Relaxed structures from a DFT study of the aqueous cleavage of the Si-O bond of Si(OSiH3)2(OH)-OSiH3 (a cluster model of SiO2) by HF with H3O⁺; 3 further explicit waters, its parts already together

They can include metastable forms and fragments. Learned potentials proposed many of the starting structures.

The reactants' complex (1 F, 20 H, 8 O and 4 Si atoms, charge +1, singlet), relaxed in B3LYP-D4 in a continuum of water:
33
pbc="F F F"
O 0.365 -0.813 -1.019
Si 1.033 -0.467 0.432
O 1.948 0.849 0.324
Si 2.351 2.445 0.277
O -0.15 -0.214 1.54
Si -0.878 -1.104 2.751
O 1.883 -1.743 0.929
Si 2.722 -3.135 0.64
F -3.539 -0.208 -1.451
O 0.03 1.24 -2.742
O -1.525 2.201 1.043
O -2.046 -2.02 -1.121
O -2.113 1.924 -1.396
H 0.29 -0.091 -1.695
H 1.553 3.187 1.281
H 3.795 2.566 0.577
H 2.066 2.972 -1.079
H 0.121 -1.438 3.791
H -1.951 -0.255 3.309
H -1.443 -2.344 2.169
H 2.559 -4.015 1.818
H 2.183 -3.797 -0.571
H 4.153 -2.808 0.443
H -2.882 -1.036 -1.283
H -0.145 1.016 -3.671
H -1.282 1.713 -1.932
H 0.747 1.897 -2.76
H -0.98 2.975 1.258
H -0.998 1.418 1.309
H -2.2 -2.455 -0.266
H -1.129 -1.635 -1.073
H -1.84 2.067 -0.4
H -2.701 1.107 -1.432

The products' complex (1 F, 20 H, 8 O and 4 Si atoms, charge +1, singlet), relaxed in B3LYP-D4 in a continuum of water:
33
pbc="F F F"
O 0.962 -1.476 -1.213
Si 1.747 -1.484 0.207
O 0.767 -1.519 1.473
Si -0.644 -1.447 2.322
O 2.755 -0.243 0.258
Si 3.582 1.084 -0.265
O -0.52 1.608 0.6
Si 0.34 2.499 1.7
F 2.641 -2.819 0.293
O -0.005 0.958 -1.991
O -2.375 -0.093 -1.965
O -1.505 -2.539 -1.504
O -3.11 0.95 0.216
H 0.099 -1.958 -1.315
H -0.665 -0.205 3.124
H -1.791 -1.481 1.387
H -0.692 -2.623 3.22
H 4.498 1.507 0.816
H 2.622 2.168 -0.573
H 4.349 0.733 -1.483
H -0.57 2.72 2.845
H 0.756 3.799 1.117
H 1.548 1.771 2.157
H -2.207 1.228 0.515
H -0.213 1.491 -0.332
H 0.397 1.477 -2.704
H 0.522 0.131 -1.893
H -2.134 -1.059 -1.805
H -1.486 0.381 -2.097
H -1.634 -3.196 -2.208
H -1.869 -2.943 -0.699
H -2.754 0.289 -1.068
H -3.408 0.293 0.865

An intermediate (1 F, 20 H, 8 O and 4 Si atoms, charge +1, singlet), relaxed in B3LYP-D4 in a continuum of water:
33
pbc="F F F"
O 0.583 -0.23 -1.334
Si -0.488 0.919 -0.67
O 0.285 0.631 0.892
Si 1.165 1.693 1.805
O -0.085 2.528 -0.589
Si -0.286 3.86 -1.535
O -1.948 0.394 -0.089
Si -3.441 0.134 -0.733
F -1.146 1.131 -2.261
O 2.746 -0.928 -0.389
O -1.683 -2.885 0.136
O 2.32 -2.699 1.477
O -0.115 -1.689 1.785
H 0.493 -0.389 -2.286
H 1.665 0.907 2.961
H 2.328 2.235 1.064
H 0.337 2.81 2.319
H 0.293 5.005 -0.793
H 0.425 3.714 -2.829
H -1.723 4.124 -1.79
H -4.296 -0.399 0.355
H -3.395 -0.854 -1.838
H -4.035 1.398 -1.233
H 0.03 -0.716 1.428
H 1.79 -0.639 -0.803
H 3.299 -1.295 -1.101
H 2.621 -1.648 0.313
H -1.647 -3.852 0.208
H -1.415 -2.691 -0.778
H 2.369 -3.629 1.197
H 2.914 -2.621 2.243
H -0.738 -2.178 1.134
H 0.779 -2.139 1.735

An intermediate (1 F, 20 H, 8 O and 4 Si atoms, charge +1, singlet), relaxed in B3LYP-D4 in a continuum of water:
33
pbc="F F F"
O 0.141 -0.084 -1.93
Si -0.87 -1.052 -1.016
O -1.928 -0.368 0.037
Si -3.521 0.062 0.109
O -0.512 -2.637 -0.863
Si 0.26 -3.731 0.097
O 0.437 -0.657 0.434
Si 0.024 -0.1 1.981
F -1.976 -1.269 -2.254
O 0.762 2.32 -1.141
O -1.396 3.211 -0.064
O 2.703 2.043 0.482
O 2.984 -0.643 -0.117
H -0.108 -0.024 -2.866
H -3.865 0.971 -1.009
H -3.718 0.755 1.401
H -4.378 -1.145 0.051
H -0.145 -3.559 1.512
H -0.133 -5.079 -0.373
H 1.729 -3.574 -0.018
H 1.307 -0.105 2.719
H -0.517 1.27 1.925
H -0.927 -1.038 2.602
H 0.545 1.382 -1.452
H 1.42 -0.689 0.198
H -0.07 2.69 -0.674
H 3.461 2.61 0.27
H -1.487 4.176 -0.122
H -1.455 3.007 0.884
H 2.997 1.121 0.305
H 1.544 2.253 -0.468
H 3.51 -1.269 0.407
H 3.183 -0.848 -1.045
